Relaxed structures from a DFT study of these cases:
- an O vacancy near the interface of amorphous HfO2 on amorphous InGaZnO4
- an O vacancy with Mg in place of Hf beside it near the interface of amorphous HfO2 on amorphous InGaZnO4

They can include metastable forms and reference structures, such as a clean host or a free molecule. Learned potentials proposed many of the starting structures, and made any amorphous part.

A periodic cell (Ga20Hf39In20MgO159Zn20), relaxed in r2SCAN:
259
Lattice="11 0 0 0 11 0 0 0 26.3517" pbc="T T T"
O 7.884 1.052 0.021
O 6.076 8.413 0.077
In 1.724 9.355 0.222
O 4.383 5.737 0.437
O 5.183 0.104 0.451
Ga 0.897 4.368 0.721
O 3.44 8.299 0.665
In 9.512 2.212 0.877
O 10.406 5.647 0.905
Zn 5.244 2.048 0.984
O 0.207 8.019 1.108
O 7.633 9.808 1.519
Zn 6.992 7.543 1.598
O 7.192 5.466 1.692
In 4.838 9.604 1.821
O 0.754 10.34 1.842
In 1.894 1.082 1.931
In 9.704 9.616 1.859
O 0.783 2.886 1.996
O 1.857 5.402 1.989
Zn 7.276 0.629 2.056
O 3.683 2.184 2.201
Ga 9.004 5.555 2.244
In 3.644 6.631 2.215
O 6.658 2.468 2.309
O 8.802 7.503 2.305
Ga 0.647 6.803 2.451
O 9.265 0.894 2.631
O 9.242 3.703 2.638
O 5.364 7.79 2.777
O 3.207 10.479 2.839
Zn 2.976 3.805 2.915
Zn 6.191 4.24 2.895
O 1.979 7.862 3.12
O 5.858 10.905 3.387
O 4.518 4.93 3.472
O 10.467 5.973 3.646
Ga 1.613 9.647 3.581
Zn 4.237 0.967 3.725
Zn 8.165 2.488 3.839
In 0.117 3.891 3.796
O 10.347 9.343 3.924
O 1.234 0.665 4.096
O 7.658 6.036 4.507
In 9.134 7.648 4.523
In 10.206 0.426 4.604
O 2.01 4.029 4.594
In 5.785 7.225 4.753
Ga 6.85 10.422 4.834
O 6.774 3.302 5.005
O 3.668 6.864 4.959
O 7.295 8.692 4.97
O 8.184 0.716 5.22
O 10.197 2.681 5.19
O 3.748 1.766 5.401
O 2.085 9.487 5.436
In 3.628 4.858 5.594
Ga 7.265 4.851 5.857
In 2.03 0.661 6.099
Zn 5.447 2.19 6.061
Ga 3.002 8.06 6.141
O 5.992 0.127 6.318
O 5.632 5.624 6.313
O 9.92 7.573 6.477
O 10.982 10.793 6.508
O 4.764 8.518 6.709
Zn 0.393 8.853 6.79
Ga 10.619 3.119 6.941
Ga 7.769 1.009 7.089
O 8.358 4.92 7.332
O 0.095 4.83 7.385
O 1.82 7.498 7.413
Ga 4.906 10.186 7.477
O 0.997 1.984 7.608
O 3.242 4.548 7.625
Ga 9.765 6.141 7.585
O 6.472 2.264 7.702
Zn 5.573 7.004 7.714
O 3.176 10.793 7.727
O 9.206 2.194 7.759
O 8.507 10.646 8.083
Zn 1.715 5.695 8.172
In 10.436 0.461 8.472
O 7.226 7.303 8.629
In 7.745 3.532 8.886
O 0.639 9.619 8.857
O 5.789 10.447 9.038
Zn 2.089 2.43 9.085
In 7.596 9.211 9.235
Ga 4.204 4.603 9.291
O 4.522 6.525 9.251
O 10.345 6.703 9.307
Ga 2.416 10.102 9.283
Zn 5.533 1.422 9.466
O 3.961 2.723 9.554
O 6.087 4.505 9.964
Ga 10.934 8.364 10.043
O 3.628 8.999 10.101
O 9.236 3.997 10.244
O 2.43 5.496 10.16
O 2.074 0.581 10.286
O 7.245 1.993 10.298
O 10.169 1.02 10.495
In 6.342 6.615 10.53
O 9.325 9.115 10.542
Ga 3.191 7.207 10.587
O 1.419 3.028 10.848
Ga 9.667 5.703 10.764
O 1.375 7.892 11.1
O 6.54 8.803 11.069
Ga 4.987 9.865 11.16
O 4.999 0.709 11.285
In 8.321 0.652 11.445
O 8.197 6.476 11.44
In 3.346 1.918 11.569
In 10.474 2.934 11.581
Zn 0.762 0.281 11.696
Zn 6.691 3.216 11.773
Ga 1.792 4.663 11.834
O 4.6 6.766 11.883
O 10.904 5.09 11.966
O 3.521 3.954 12.148
In 8.604 8.326 12.442
O 0.22 9.769 12.66
Ga 4.532 5.243 12.888
O 4.416 9.459 12.878
O 7.603 1.95 12.98
Ga 0.951 8.083 13.006
O 8.173 10.385 13.016
O 10.643 1.495 13.113
O 6.116 4.36 13.143
O 2.441 0.914 13.188
O 2.071 6.464 13.33
O 10.279 7.363 13.457
O 1.19 3.781 13.578
Zn 5.624 8.316 13.726
O 7.349 7.727 13.949
Zn 10.072 10.603 13.923
Zn 3.194 10.265 14.049
Mg 0.338 5.578 14.078
Hf 1.269 2.047 14.424
Hf 7.283 0.877 14.646
O 4.371 5.444 14.748
O 1.899 8.668 14.656
O 5.563 2.183 15.148
Zn 8.519 6.841 15.141
Hf 3.029 6.965 15.232
Hf 5.88 4.17 15.252
O 7.652 4.977 15.433
O 8.779 10.739 15.45
O 0.465 0.134 15.511
O 4.74 8.091 15.476
O 8.334 2.247 15.746
O 10.124 5.784 15.743
O 5.899 10.716 15.7
O 2.744 2.422 15.839
O 10.975 2.662 15.946
O 1.727 5.534 15.913
O 3.154 10.664 15.954
Hf 9.221 4.041 16.36
Hf 4.434 1.131 16.52
Hf 9.865 1 16.558
Hf 1.4 9.619 16.574
O 7.631 7.697 16.811
Hf 5.978 9.006 16.902
O 2.419 7.774 17.121
O 10.749 8.168 17.056
O 5.599 4.351 17.294
Hf 1.759 3.284 17.449
Hf 0.609 6.332 17.372
O 10.925 4.302 17.657
O 10.123 10.534 17.94
O 5.861 1.469 17.976
O 8.354 4.609 18.024
O 5.205 7.469 18.069
O 3.471 2.262 18.233
Hf 6.725 6.036 18.219
Hf 9.014 8.652 18.174
O 9.362 2.054 18.282
O 7.407 9.919 18.256
O 2.07 10.23 18.318
O 4.814 10.046 18.367
O 2.143 5.081 18.566
O 1.004 1.927 18.69
Hf 3.511 8.482 18.992
Hf 5.229 3.199 19.098
O 8.108 7.126 19.247
O 10.611 6.046 19.33
Hf 9.893 3.841 19.381
Hf 6.25 0.199 19.61
Hf 9.828 0.558 19.672
Hf 2.561 0.789 19.657
O 1.662 7.742 19.672
O 5.845 5.238 19.771
O 9.997 8.752 19.983
O 6.834 2.478 20.128
O 4.555 1.232 20.32
Hf 1.436 5.758 20.35
O 8.155 0.013 20.594
O 0.553 0.142 20.643
O 8.668 4.791 20.608
O 2.988 9.893 20.573
O 4.247 7.58 20.659
O 9.717 2.249 20.828
O 4.181 3.793 20.775
O 0.489 4.032 20.764
Hf 9.291 6.734 20.94
Hf 0.804 9.074 21.029
O 2.29 1.962 21.357
O 5.988 9.947 21.387
Hf 4.675 5.7 21.608
Hf 7.481 3.552 21.703
O 0.205 7.025 21.763
O 7.881 7.854 21.835
Hf 0.437 2.273 21.916
O 2.565 5.915 21.995
Hf 4.189 9.207 22.238
Hf 4.134 2.31 22.294
O 6.529 5.22 22.313
Hf 7.895 9.8 22.314
O 10.064 9.579 22.52
O 2.103 8.681 22.59
O 4.036 0.205 22.814
O 6.157 2.392 22.844
O 8.999 5.761 22.905
O 5.102 7.405 23.089
O 4.169 4.273 23.203
O 8.665 2.995 23.25
O 0.63 0.832 23.458
O 0.41 3.425 23.543
Hf 1.543 6.96 23.453
Hf 7.259 6.764 23.566
O 8.515 0.188 23.904
O 7.286 8.816 24.066
O 3.252 2.108 24.263
Hf 10.374 10.449 24.339
Hf 9.69 4.457 24.356
O 3.953 9.269 24.504
O 6.115 0.322 24.553
Hf 7.299 2.018 24.569
O 0.11 6.042 24.625
O 2.97 6.329 24.692
Hf 4.119 0.245 24.849
O 5.899 5.853 24.884
O 0.607 8.659 24.862
Hf 1.209 2.069 25.03
Hf 4.02 4.364 25.174
O 8.479 6.364 25.301
Hf 4.578 7.428 25.328
O 8.261 3.607 25.644
O 5.58 3.067 25.7
Hf 7.26 10.042 25.771
O 10.769 0.829 25.899
O 10.759 3.378 25.935
Hf 10.155 7.312 25.865
O 9.29 9.291 25.867
O 2.285 3.692 26.014
O 2.38 0.418 26.11
Zn 6.896 4.88 26.238

A periodic cell (Ga20Hf39In20MgO159Zn20, charge +3, net moment 1 μB), relaxed in r2SCAN:
259
Lattice="11 0 0 0 11 0 0 0 26.3517" pbc="T T T"
O 7.802 0.976 0.129
O 5.942 8.396 0.152
In 1.642 9.345 0.227
O 5.162 0.096 0.457
O 4.217 5.74 0.472
O 3.323 8.261 0.74
Ga 0.892 4.372 0.756
In 9.444 2.171 0.899
O 10.334 5.599 0.872
Zn 5.197 2.057 0.996
O 0.11 8.005 1.134
Zn 6.905 7.462 1.604
O 7.534 9.775 1.606
O 7.109 5.385 1.737
In 4.798 9.562 1.806
In 1.873 1.084 1.914
In 9.659 9.576 1.895
O 0.726 10.331 1.878
O 1.84 5.485 1.974
Zn 7.201 0.602 2.065
O 0.874 2.952 2.091
O 3.666 2.179 2.224
Ga 8.955 5.511 2.233
O 6.665 2.425 2.307
O 8.69 7.448 2.331
In 3.562 6.655 2.522
Ga 0.582 6.828 2.48
O 9.219 3.66 2.639
O 9.193 0.844 2.661
O 3.213 10.517 2.801
O 5.316 7.776 2.869
Zn 2.877 3.765 2.955
Zn 6.159 4.163 3.006
O 1.878 7.873 3.232
O 5.858 10.933 3.392
O 4.457 4.837 3.499
O 10.39 5.956 3.638
Ga 1.667 9.697 3.586
Zn 4.212 0.988 3.754
In 0.045 3.877 3.847
Zn 8.202 2.443 3.916
O 10.198 9.278 3.958
O 1.187 0.627 4.13
O 7.546 5.994 4.632
In 9.051 7.581 4.613
In 10.182 0.311 4.67
O 1.925 4.049 4.652
In 5.729 7.184 4.882
Ga 6.783 10.376 4.877
O 6.742 3.239 5.012
O 3.602 6.727 4.968
O 7.231 8.655 5.043
O 10.097 2.649 5.215
O 8.149 0.64 5.273
O 2.341 9.558 5.344
O 3.719 1.831 5.435
In 3.573 4.69 5.697
Ga 7.182 4.763 5.955
In 2.047 0.567 6.135
Zn 5.457 2.073 6.121
Ga 2.914 8.005 6.077
O 5.843 0.024 6.33
O 5.5 5.447 6.421
O 9.764 7.469 6.616
O 0.012 10.628 6.555
O 4.707 8.335 6.741
Ga 10.595 3.098 6.955
Zn 0.205 8.715 7.029
Ga 7.842 0.937 7.12
O 8.321 4.796 7.389
O 1.748 7.47 7.369
O 0.974 1.914 7.527
O 0.026 4.793 7.521
Ga 4.78 10.032 7.484
O 6.556 2.156 7.732
O 9.259 2.102 7.829
O 3.105 4.367 7.823
Ga 9.65 6.07 7.798
Zn 5.349 6.827 7.837
O 3.063 10.617 7.806
O 8.526 10.557 8.098
Zn 1.66 5.708 8.234
In 10.487 0.39 8.511
Zn 2.185 2.753 8.719
O 7.09 7.127 8.656
In 7.907 3.429 8.985
O 0.439 9.457 9.001
O 5.795 10.271 9.007
In 7.588 9.036 9.122
O 4.07 2.37 9.287
Ga 2.278 9.806 9.344
Zn 5.691 1.264 9.374
O 4.427 6.184 9.405
Ga 4.398 4.27 9.454
O 10.028 6.737 9.534
O 3.728 8.736 9.788
O 6.242 4.324 10.005
O 1.847 5.815 10.229
O 7.274 1.856 10.356
O 9.319 4.058 10.371
Ga 10.735 8.3 10.398
O 2.133 0.22 10.465
O 10.198 0.945 10.555
O 1.395 2.855 10.577
In 6.296 6.431 10.554
Ga 3.095 7.156 10.63
O 9.058 9.352 10.633
Ga 4.97 9.71 10.864
O 6.471 8.572 11.054
O 5.109 0.538 11.172
Ga 9.719 5.726 11.199
O 1.546 8.312 11.159
In 3.335 1.731 11.279
O 3.705 4.021 11.259
In 8.341 0.421 11.386
Ga 1.71 4.438 11.463
Zn 0.69 0.121 11.644
In 10.296 2.767 11.722
O 7.959 6.062 11.795
Zn 6.902 3.187 11.857
O 4.41 6.672 11.993
O 10.243 7.41 12.12
O 10.963 4.728 12.331
In 8.384 8.504 12.52
O 4.223 9.446 12.58
O 8.384 2.172 12.81
Ga 4.141 4.977 12.823
O 10.945 9.778 12.804
Ga 0.945 8.206 12.979
O 0.462 1.62 13.094
O 5.873 4.247 13.12
O 7.927 10.526 13.175
O 3.237 1.02 13.278
O 2.298 3.962 13.313
Zn 5.322 8.065 13.274
Zn 7.269 5.801 13.587
O 1.779 6.692 13.617
O 7.071 7.685 13.839
Zn 10.831 0.001 14.198
Zn 3.41 10.232 14.174
Hf 2.066 2.197 14.33
Mg 0.772 5.107 14.281
O 4.231 5.587 14.613
Hf 7.849 1.017 14.688
O 1.853 8.958 14.741
O 4.592 8.231 15.113
O 6.172 2.284 15.172
Hf 2.908 7.109 15.282
Hf 5.447 4.156 15.372
O 7.281 5.076 15.356
O 9.459 0.179 15.488
O 1.146 0.436 15.635
O 9.025 2.607 15.626
O 10.331 5.796 15.563
O 3.609 2.844 15.72
O 0.829 2.985 15.724
O 6.582 10.897 15.886
O 1.905 5.412 16.038
O 4.014 10.669 15.999
Hf 9.004 4.484 16.241
Hf 4.998 1.284 16.544
Hf 5.643 9.173 16.575
Hf 10.551 1.564 16.731
Hf 1.121 9.666 16.745
O 7.343 8.132 16.846
O 10.612 8.173 16.995
O 2.184 7.819 17.106
Hf 2.082 3.536 17.334
O 5.476 4.454 17.344
Hf 0.484 6.304 17.289
O 10.733 4.198 17.585
O 4.869 7.518 17.765
O 10.538 10.664 17.792
O 8.177 4.857 17.997
Hf 8.903 8.851 17.971
Hf 6.516 6.293 18.137
O 6.083 1.58 18.184
O 1.16 1.942 18.225
O 3.612 2.356 18.228
O 2.316 10.266 18.199
O 9.349 2.019 18.313
O 5.103 9.965 18.489
O 2.037 5.192 18.583
O 7.947 10.478 18.567
Hf 3.434 8.554 18.983
O 7.958 7.399 19.128
Hf 5.36 3.344 19.204
O 10.532 6.165 19.168
Hf 9.663 3.862 19.354
Hf 2.593 0.912 19.512
Hf 9.567 0.458 19.606
Hf 6.255 0.124 19.746
O 5.674 5.548 19.709
O 1.603 7.873 19.722
O 9.917 8.953 19.891
O 7.04 3.031 20.206
Hf 1.249 5.816 20.337
O 4.683 1.358 20.376
O 0.485 0.251 20.496
O 0.382 4.022 20.634
O 2.96 10.041 20.558
O 8.742 5.039 20.729
Hf 9.214 7.007 20.674
O 4.175 7.708 20.672
O 9.69 2.221 20.755
O 4.171 3.881 20.755
O 8.016 0.198 20.938
Hf 0.746 9.23 21.015
O 2.281 2.013 21.237
O 5.94 9.858 21.462
Hf 4.524 5.801 21.553
O 0.031 7.067 21.712
Hf 0.389 2.213 21.809
Hf 7.565 3.827 21.955
O 2.414 5.986 21.963
O 7.95 7.782 22.017
Hf 4.122 2.36 22.248
Hf 4.087 9.265 22.244
O 6.314 5.368 22.309
Hf 7.845 9.802 22.425
O 10.018 9.634 22.517
O 1.988 8.733 22.574
O 3.998 0.262 22.826
O 6.144 2.551 22.924
O 4.013 4.312 23.149
O 4.945 7.439 23.182
O 8.74 2.758 23.314
O 8.522 5.328 23.284
O 0.609 0.802 23.439
Hf 1.375 7.005 23.427
O 0.426 3.365 23.506
Hf 7.08 6.767 23.658
O 8.446 0.094 24.052
O 7.119 8.813 24.127
O 3.254 2.167 24.282
Hf 9.75 4.231 24.388
Hf 10.355 10.436 24.369
O 6.069 0.307 24.54
O 10.869 6.059 24.521
Hf 7.261 1.967 24.566
O 3.801 9.326 24.563
O 2.78 6.379 24.73
Hf 4.081 0.289 24.865
O 0.51 8.645 24.881
Hf 1.197 2.041 25.012
O 5.658 5.79 25.043
Hf 3.97 4.265 25.084
Hf 4.363 7.479 25.334
O 8.194 6.59 25.515
O 5.537 3.046 25.711
O 8.259 3.509 25.714
Hf 7.187 10.007 25.792
O 10.731 0.808 25.904
Hf 10.012 7.277 25.895
O 10.781 3.3 26.008
O 2.246 3.705 26.016
O 9.223 9.298 25.959
O 2.333 0.441 26.12
Zn 6.972 4.877 26.219

A periodic cell (Ga20Hf39In20MgO159Zn20, charge +1, net moment 1 μB), relaxed in r2SCAN:
259
Lattice="11 0 0 0 11 0 0 0 26.3517" pbc="T T T"
O 7.811 1.007 0.058
O 5.932 8.386 0.134
In 1.643 9.351 0.239
O 5.153 0.079 0.444
O 4.219 5.724 0.468
O 3.322 8.258 0.737
Ga 0.885 4.364 0.753
In 9.408 2.171 0.898
O 10.338 5.608 0.881
Zn 5.231 2.026 1.016
O 0.11 8.011 1.125
Zn 6.928 7.522 1.635
O 7.563 9.75 1.556
O 7.119 5.424 1.742
In 4.802 9.572 1.824
In 1.868 1.079 1.927
O 1.848 5.487 1.949
In 9.64 9.572 1.911
O 0.696 10.341 1.861
Zn 7.229 0.575 2.12
O 0.886 2.957 2.088
O 3.67 2.163 2.225
O 6.66 2.435 2.317
Ga 8.952 5.524 2.26
O 8.726 7.45 2.378
In 3.553 6.664 2.532
Ga 0.571 6.81 2.461
O 9.22 3.667 2.635
O 9.222 0.865 2.669
O 3.172 10.495 2.788
O 5.311 7.779 2.875
Zn 2.887 3.755 2.951
Zn 6.136 4.174 2.958
O 1.859 7.867 3.217
O 5.806 10.875 3.423
O 4.446 4.854 3.49
Ga 1.609 9.685 3.587
O 10.415 5.938 3.654
Zn 4.195 0.959 3.762
In 0.047 3.865 3.845
Zn 8.148 2.453 3.871
O 10.254 9.296 3.97
O 1.184 0.64 4.126
O 1.933 4.05 4.643
O 7.568 6.004 4.638
In 9.075 7.592 4.614
In 10.174 0.35 4.667
In 5.743 7.19 4.881
Ga 6.766 10.376 4.891
O 6.732 3.248 5.015
O 3.599 6.744 4.968
O 7.249 8.66 5.054
O 10.109 2.656 5.228
O 8.139 0.645 5.268
O 2.299 9.55 5.342
O 3.709 1.814 5.439
In 3.57 4.71 5.691
Ga 7.188 4.764 5.948
In 2.042 0.566 6.136
Zn 5.445 2.085 6.128
Ga 2.919 8.021 6.085
O 5.843 0.044 6.342
O 5.508 5.469 6.408
O 9.788 7.485 6.613
O 0.005 10.652 6.553
O 4.713 8.351 6.729
Ga 10.609 3.111 6.962
Zn 0.22 8.743 7.027
Ga 7.837 0.959 7.117
O 8.322 4.828 7.388
O 1.759 7.49 7.386
O 0.981 1.923 7.532
O 0.032 4.81 7.523
Ga 4.783 10.044 7.498
O 6.577 2.205 7.704
O 9.271 2.122 7.832
O 3.095 4.382 7.797
Ga 9.659 6.089 7.796
Zn 5.359 6.845 7.829
O 3.048 10.589 7.797
O 8.526 10.577 8.096
Zn 1.672 5.72 8.238
In 10.482 0.408 8.512
Zn 2.194 2.745 8.731
O 7.085 7.149 8.672
In 7.904 3.455 8.976
O 0.439 9.488 9.002
O 5.805 10.279 8.986
In 7.544 9.074 9.132
O 4.076 2.389 9.249
Zn 5.713 1.247 9.378
Ga 4.4 4.27 9.437
O 4.414 6.186 9.374
Ga 2.292 9.795 9.365
O 10.036 6.761 9.53
O 3.76 8.757 9.83
O 6.238 4.346 10.008
O 1.869 5.808 10.235
O 7.332 1.895 10.335
O 9.324 4.099 10.361
Ga 10.718 8.335 10.391
O 2.167 0.243 10.452
O 10.199 0.95 10.564
O 1.361 2.855 10.575
In 6.27 6.454 10.556
Ga 3.114 7.163 10.632
O 9.04 9.367 10.633
Ga 4.921 9.751 11.036
O 1.537 8.307 11.111
O 6.455 8.602 11.08
O 5.164 0.564 11.197
Ga 9.725 5.757 11.195
In 3.422 1.712 11.266
O 3.705 3.979 11.253
In 8.325 0.427 11.376
Ga 1.708 4.425 11.451
Zn 0.729 0.189 11.634
In 10.275 2.786 11.701
Zn 6.875 3.153 11.836
O 7.959 6.104 11.789
O 4.43 6.603 11.963
O 10.238 7.445 12.121
O 10.957 4.745 12.332
In 8.315 8.484 12.491
O 4.089 9.293 12.633
O 8.373 2.169 12.825
Ga 4.14 4.945 12.81
O 0.036 9.814 12.779
Ga 0.972 8.218 12.941
O 0.435 1.65 13.108
O 5.874 4.218 13.121
O 7.945 10.521 13.175
O 3.216 1.018 13.282
O 2.289 3.973 13.31
Zn 5.274 7.996 13.329
Zn 7.258 5.79 13.571
O 1.79 6.707 13.594
O 7.052 7.667 13.86
Mg 0.764 5.136 14.25
Zn 3.429 10.226 14.165
Zn 10.827 10.992 14.188
Hf 2.05 2.205 14.308
O 4.228 5.577 14.599
Hf 7.85 1.012 14.675
O 1.837 8.936 14.795
O 6.17 2.277 15.172
O 4.598 8.179 15.21
O 7.284 5.055 15.343
Hf 2.897 7.11 15.287
Hf 5.441 4.151 15.367
O 9.456 0.168 15.481
O 1.133 0.418 15.642
O 9.029 2.594 15.63
O 10.329 5.788 15.556
O 3.608 2.845 15.718
O 0.832 2.962 15.738
O 6.581 10.89 15.884
O 1.896 5.405 16.026
O 4.016 10.662 15.996
Hf 9.004 4.475 16.232
Hf 4.994 1.278 16.536
Hf 5.651 9.172 16.601
Hf 10.552 1.543 16.724
Hf 1.124 9.645 16.744
O 7.347 8.12 16.861
O 10.611 8.157 17.003
O 2.188 7.793 17.134
Hf 2.079 3.523 17.329
O 5.475 4.457 17.343
Hf 0.484 6.29 17.29
O 10.739 4.196 17.581
O 4.891 7.522 17.832
O 10.528 10.648 17.795
O 8.184 4.846 17.989
Hf 8.907 8.839 17.983
Hf 6.518 6.286 18.15
O 6.079 1.58 18.178
O 1.158 1.933 18.232
O 3.61 2.35 18.224
O 2.316 10.257 18.201
O 9.352 2.013 18.312
O 5.097 9.977 18.501
O 2.036 5.181 18.58
O 7.944 10.467 18.569
Hf 3.433 8.551 19
O 7.965 7.383 19.139
Hf 5.352 3.34 19.205
O 10.535 6.155 19.172
Hf 9.674 3.856 19.349
Hf 2.595 0.903 19.514
Hf 9.569 0.453 19.603
O 5.683 5.53 19.721
O 1.603 7.866 19.736
Hf 6.256 0.134 19.751
O 9.917 8.934 19.893
O 7.028 3.006 20.205
Hf 1.256 5.813 20.341
O 4.674 1.357 20.37
O 0.482 0.24 20.491
O 0.382 4.021 20.634
O 2.963 10.039 20.563
O 8.728 5.022 20.709
Hf 9.215 6.986 20.689
O 4.174 7.701 20.687
O 9.694 2.217 20.753
O 4.162 3.878 20.757
O 8.02 0.197 20.933
Hf 0.735 9.224 21.028
O 2.276 2.009 21.23
O 5.94 9.861 21.46
Hf 4.524 5.795 21.566
O 0.032 7.048 21.715
Hf 0.39 2.208 21.814
Hf 7.558 3.814 21.954
O 2.417 5.977 21.966
O 7.943 7.778 22.007
Hf 4.123 2.356 22.256
O 6.315 5.359 22.316
Hf 4.088 9.266 22.258
Hf 7.844 9.8 22.425
O 10.036 9.611 22.501
O 1.993 8.725 22.571
O 4.001 0.261 22.822
O 6.133 2.543 22.898
O 4.016 4.309 23.157
O 4.954 7.434 23.184
O 8.729 2.764 23.317
O 8.54 5.34 23.251
O 0.612 0.799 23.422
Hf 1.384 7.001 23.441
O 0.414 3.362 23.505
Hf 7.084 6.771 23.657
O 8.461 0.089 24.006
O 7.126 8.811 24.121
O 3.239 2.157 24.266
Hf 9.737 4.239 24.387
Hf 10.351 10.428 24.363
O 6.075 0.295 24.524
O 10.878 6.051 24.522
Hf 7.254 1.965 24.583
O 3.808 9.326 24.552
O 2.784 6.381 24.728
Hf 4.09 0.292 24.872
O 0.533 8.633 24.874
Hf 1.188 2.032 25.011
O 5.663 5.78 25.044
Hf 3.979 4.25 25.096
Hf 4.374 7.483 25.348
O 8.213 6.59 25.491
O 5.508 2.99 25.689
O 8.236 3.55 25.7
Hf 7.197 10.012 25.812
O 10.734 0.796 25.881
Hf 10.028 7.287 25.887
O 9.238 9.288 25.903
O 10.763 3.29 26.01
O 2.234 3.701 26
O 2.334 0.441 26.116
Zn 7.011 4.951 26.232
